Relaxed structures from a DFT study of the gas-phase protolysis AlF3 + HN(CH3)2 → Al(N(CH3)2)F2 + HF

They can include metastable forms and fragments. Learned potentials proposed many of the starting structures.

A free molecule (1 Al, 2 C, 2 F, 6 H and 1 N atoms, singlet), relaxed in ωB97X-D3(BJ):
12
pbc="F F F"
Al 1.689 -0.179 -0.636
C -1.118 -0.008 -0.874
H -1.806 -0.833 -0.609
H -1.683 0.939 -0.781
H -0.835 -0.13 -1.931
N 0.06 -0.006 -0.023
C -0.249 0.152 1.388
H -0.899 -0.666 1.753
H -0.776 1.106 1.581
H 0.672 0.147 1.991
F 2.979 -0.163 0.39
F 1.967 -0.362 -2.25

The reactants' complex (1 Al, 2 C, 3 F, 7 H and 1 N atoms, singlet), relaxed in ωB97X-D3(BJ):
14
pbc="F F F"
Al 1.634 0.605 0.121
F 1.232 1.3 1.582
F 2.648 -0.716 0.191
F 1.873 1.653 -1.152
C -1.138 0.799 -0.521
H -1.252 1.308 0.445
H -0.822 1.536 -1.272
H -2.098 0.348 -0.816
N -0.085 -0.234 -0.384
H 0.06 -0.668 -1.294
C -0.451 -1.291 0.587
H -1.405 -1.767 0.311
H -0.545 -0.831 1.58
H 0.35 -2.041 0.621
